Relaxed surfaces of ZrO2 (I41/amd)

Miller indices refer to the conventional cell with roughly a = 4.0 Å, c = 10.6 Å. A slab's termination, or an adsorbate's site, needn't be the most stable one. Unless it was free, the lattice is the bulk crystal's, which may come from another functional.

A (101) slab (8 O and 4 Zr atoms), relaxed in r2SCAN:
12
Lattice="4.0137 0 0 -2.0068 5.7119 0 0 0 21.2107" pbc="T T F"
O 2.007 2.607 7.551
O 0 4.907 8.301
Zr 2.007 4.322 8.492
O 0 0.753 8.936
Zr 2.007 1.253 9.004
O 2.007 3.192 10.094
O 2.007 0.793 11.117
Zr 2.007 2.732 12.207
O 0 3.232 12.274
Zr 0 5.374 12.719
O 2.007 4.79 12.909
O 2.007 1.378 13.659

A (101) slab with F added as an adsorbate (1 F, 16 O and 8 Zr atoms, net moment 1 μB), relaxed in r2SCAN with the first 12 atoms held:
25
Lattice="2.0068 5.7119 0 -8.0274 0 0 0 0 21.2107" pbc="T T F"
O -6.021 2.607 6.301
O -2.007 2.607 6.301
O -4.014 4.907 7.051
O 0 4.907 7.051
Zr -6.021 4.322 7.242
Zr -2.007 4.322 7.242
O -4.014 0.753 7.686
O 0 0.753 7.686
Zr -6.021 1.253 7.754
Zr -2.007 1.253 7.754
O -6.021 3.192 8.844
O -2.007 3.192 8.844
O -1.937 0.715 9.907
O -6.019 0.839 9.856
O -3.995 3.337 10.947
Zr -6.005 2.837 10.958
Zr -1.975 2.871 10.978
O 0.021 3.334 11.06
Zr -3.999 5.466 11.494
O -5.981 4.876 11.692
O -2.005 4.868 11.692
Zr 0.027 5.299 12.1
O -5.979 1.488 12.395
O -2.067 1.536 12.392
F 0.032 4.623 13.876

A (101) slab with F added as an adsorbate (1 F, 16 O and 8 Zr atoms, net moment 1 μB), relaxed in r2SCAN with the first 12 atoms held:
25
Lattice="2.0068 5.7119 0 -8.0274 0 0 0 0 21.2107" pbc="T T F"
O -6.021 2.607 6.301
O -2.007 2.607 6.301
O -4.014 4.907 7.051
O 0 4.907 7.051
Zr -6.021 4.322 7.242
Zr -2.007 4.322 7.242
O -4.014 0.753 7.686
O 0 0.753 7.686
Zr -6.021 1.253 7.754
Zr -2.007 1.253 7.754
O -6.021 3.192 8.844
O -2.007 3.192 8.844
O -6.045 0.8 9.893
O -1.985 0.822 9.875
O -0.013 3.398 10.832
O -4.014 3.468 10.844
Zr -6.032 2.821 10.932
Zr -2.001 2.836 10.935
Zr -4.018 5.451 11.525
Zr -0.003 5.453 11.504
O -1.996 4.817 11.744
O -6.043 4.747 11.787
F -7.165 1.441 12.243
O -5.064 1.506 12.35
O -2.076 1.502 12.394

A (101) slab (16 O and 8 Zr atoms), relaxed in r2SCAN with the first 12 atoms held:
24
Lattice="2.0068 5.7119 0 -8.0274 0 0 0 0 21.2107" pbc="T T F"
O -6.021 2.607 6.301
O -2.007 2.607 6.301
O -4.014 4.907 7.051
O 0 4.907 7.051
Zr -6.021 4.322 7.242
Zr -2.007 4.322 7.242
O -4.014 0.753 7.686
O 0 0.753 7.686
Zr -6.021 1.253 7.754
Zr -2.007 1.253 7.754
O -6.021 3.192 8.844
O -2.007 3.192 8.844
O -6.019 0.789 9.865
O -2.007 0.789 9.863
Zr -6.019 2.725 10.956
Zr -2.006 2.725 10.955
O -4.012 3.221 11.029
O 0.001 3.222 11.028
Zr -4.013 5.368 11.464
Zr 0 5.367 11.464
O -6.019 4.785 11.649
O -2.006 4.783 11.651
O -6.018 1.369 12.408
O -2.004 1.367 12.407

A (101) slab (16 O and 8 Zr atoms), relaxed in HSE06+D4 with the first 12 atoms held:
24
Lattice="2.0068 5.7119 0 -8.0274 0 0 0 0 21.2107" pbc="T T F"
O -6.021 2.607 6.301
O -2.007 2.607 6.301
O -4.014 4.907 7.051
O 0 4.907 7.051
Zr -6.021 4.322 7.242
Zr -2.007 4.322 7.242
O -4.014 0.753 7.686
O 0 0.753 7.686
Zr -6.021 1.253 7.754
Zr -2.007 1.253 7.754
O -6.021 3.192 8.844
O -2.007 3.192 8.844
O -6.02 0.804 9.843
O -2.007 0.804 9.843
Zr -6.021 2.735 10.937
Zr -2.007 2.735 10.937
O -4.014 3.233 11.02
O 0 3.233 11.02
Zr -4.014 5.373 11.423
Zr 0 5.373 11.423
O -6.021 4.794 11.591
O -2.007 4.794 11.591
O -6.021 1.363 12.364
O -2.007 1.363 12.364

A (101) slab with F added as an adsorbate (1 F, 16 O and 8 Zr atoms, net moment 1 μB), relaxed in HSE06+D4 with the first 12 atoms held:
25
Lattice="2.0068 5.7119 0 -8.0274 0 0 0 0 21.2107" pbc="T T F"
O -6.021 2.607 6.301
O -2.007 2.607 6.301
O -4.014 4.907 7.051
O 0 4.907 7.051
Zr -6.021 4.322 7.242
Zr -2.007 4.322 7.242
O -4.014 0.753 7.686
O 0 0.753 7.686
Zr -6.021 1.253 7.754
Zr -2.007 1.253 7.754
O -6.021 3.192 8.844
O -2.007 3.192 8.844
O -6.023 0.852 9.843
O -1.955 0.7 9.882
Zr -6.01 2.869 10.943
O -4.002 3.375 10.937
Zr -1.984 2.92 10.971
O 0.017 3.373 11.056
Zr -4.009 5.492 11.474
O -5.986 4.898 11.674
O -2.013 4.892 11.686
Zr 0.025 5.316 12.096
O -2.052 1.551 12.332
O -5.985 1.515 12.358
F 0.029 4.683 13.878
